Relaxed crystal structures

RbInTe2 (I4/mcm), relaxed in r2SCAN:
{"group": "I4/mcm", "cell": {"a": 8.959, "c": 7.456}, "sites": [["Rb", "4a", 0, 0, 0.25], ["In", "4b", 0, 0.5, 0.25], ["Te", "8h", 0.1686, 0.6686, 0]]}

NaInTe2 (I4/mcm), relaxed in r2SCAN:
{"group": "I4/mcm", "cell": {"a": 8.381, "c": 7.25}, "sites": [["Na", "4a", 0, 0, 0.25], ["In", "4b", 0, 0.5, 0.25], ["Te", "8h", 0.183, 0.683, 0]]}

NaInTe2 (Ibam), relaxed in r2SCAN:
{"group": "Ibam", "cell": {"a": 7.954, "b": 8.937, "c": 7.247}, "sites": [["Na", "4a", 0, 0, 0.25], ["In", "4b", 0.5, 0, 0.25], ["Te", "8j", 0.198, 0.6672, 0]]}

NaInTe2 (I4/mcm), relaxed in r2SCANh:
{"group": "I4/mcm", "cell": {"a": 8.372, "c": 7.247}, "sites": [["Na", "4a", 0, 0, 0.25], ["In", "4b", 0, 0.5, 0.25], ["Te", "8h", 0.1821, 0.6821, 0]]}

Nd2InTe (Cmcm), relaxed in r2SCAN:
{"group": "Cmcm", "cell": {"a": 4.639, "b": 24.477, "c": 4.442}, "sites": [["Nd", "4c", 0, 0.0639, 0.25], ["Nd", "4c", 0, 0.323, 0.25], ["In", "4c", 0, 0.4587, 0.25], ["Te", "4c", 0, 0.192, 0.25]]}

YInTe2 (R-3m), relaxed in r2SCAN:
{"group": "R-3m", "cell": {"a": 4.416, "c": 24.226}, "sites": [["Y", "3a", 0, 0, 0], ["In", "3b", 0, 0, 0.5], ["Te", "6c", 0, 0, 0.2604]]}

KInTe2 (I4/mcm), relaxed in r2SCAN:
{"group": "I4/mcm", "cell": {"a": 8.731, "c": 7.388}, "sites": [["K", "4a", 0, 0, 0.25], ["In", "4b", 0, 0.5, 0.25], ["Te", "8h", 0.1739, 0.6739, 0]]}

Dy2InTe (Cmcm), relaxed in r2SCAN:
{"group": "Cmcm", "cell": {"a": 4.481, "b": 23.598, "c": 4.287}, "sites": [["Dy", "4c", 0, 0.0638, 0.25], ["Dy", "4c", 0, 0.3249, 0.25], ["In", "4c", 0, 0.4569, 0.25], ["Te", "4c", 0, 0.1928, 0.25]]}

LiInTe2 (I-42d), relaxed in r2SCAN:
{"group": "I-42d", "cell": {"a": 6.496, "c": 12.663}, "sites": [["Li", "4a", 0, 0, 0], ["In", "4b", 0, 0, 0.5], ["Te", "8d", 0.2448, 0.25, 0.125]]}

TlInTe2 (I4/mcm), relaxed in r2SCAN:
{"group": "I4/mcm", "cell": {"a": 8.442, "c": 7.371}, "sites": [["In", "4a", 0, 0, 0.25], ["Tl", "4b", 0, 0.5, 0.25], ["Te", "8h", 0.1905, 0.6905, 0]]}

InAlN2 (Pna21), relaxed in r2SCAN:
{"group": "Pna2_1", "cell": {"a": 5.714, "b": 6.646, "c": 5.359}, "sites": [["In", "4a", 0.0908, 0.1235, 0], ["Al", "4a", 0.0761, 0.6256, 0.0028], ["N", "4a", 0.0596, 0.6032, 0.3545], ["N", "4a", 0.1042, 0.147, 0.4061]]}

InAlSb2 (P-4m2), relaxed in r2SCAN:
{"group": "P-4m2", "cell": {"a": 4.494, "c": 6.369}, "sites": [["In", "1a", 0, 0, 0], ["Al", "1c", 0.5, 0.5, 0.5], ["Sb", "2g", 0, 0.5, 0.2669]]}

InGaAs2 (P-4m2), relaxed in r2SCAN:
{"group": "P-4m2", "cell": {"a": 4.154, "c": 5.918}, "sites": [["In", "1a", 0, 0, 0], ["Ga", "1c", 0.5, 0.5, 0.5], ["As", "2g", 0, 0.5, 0.2699]]}

RbInTe2 (I-42d), relaxed in r2SCAN:
{"group": "I-42d", "cell": {"a": 8.361, "c": 9.655}, "sites": [["Rb", "4a", 0, 0, 0], ["In", "4b", 0, 0, 0.5], ["Te", "8d", 0.3296, 0.25, 0.125]]}

NaInTe2 (I-42d), relaxed in r2SCAN:
{"group": "I-42d", "cell": {"a": 7.22, "c": 11.774}, "sites": [["Na", "4a", 0, 0, 0], ["In", "4b", 0, 0, 0.5], ["Te", "8d", 0.2841, 0.25, 0.125]]}
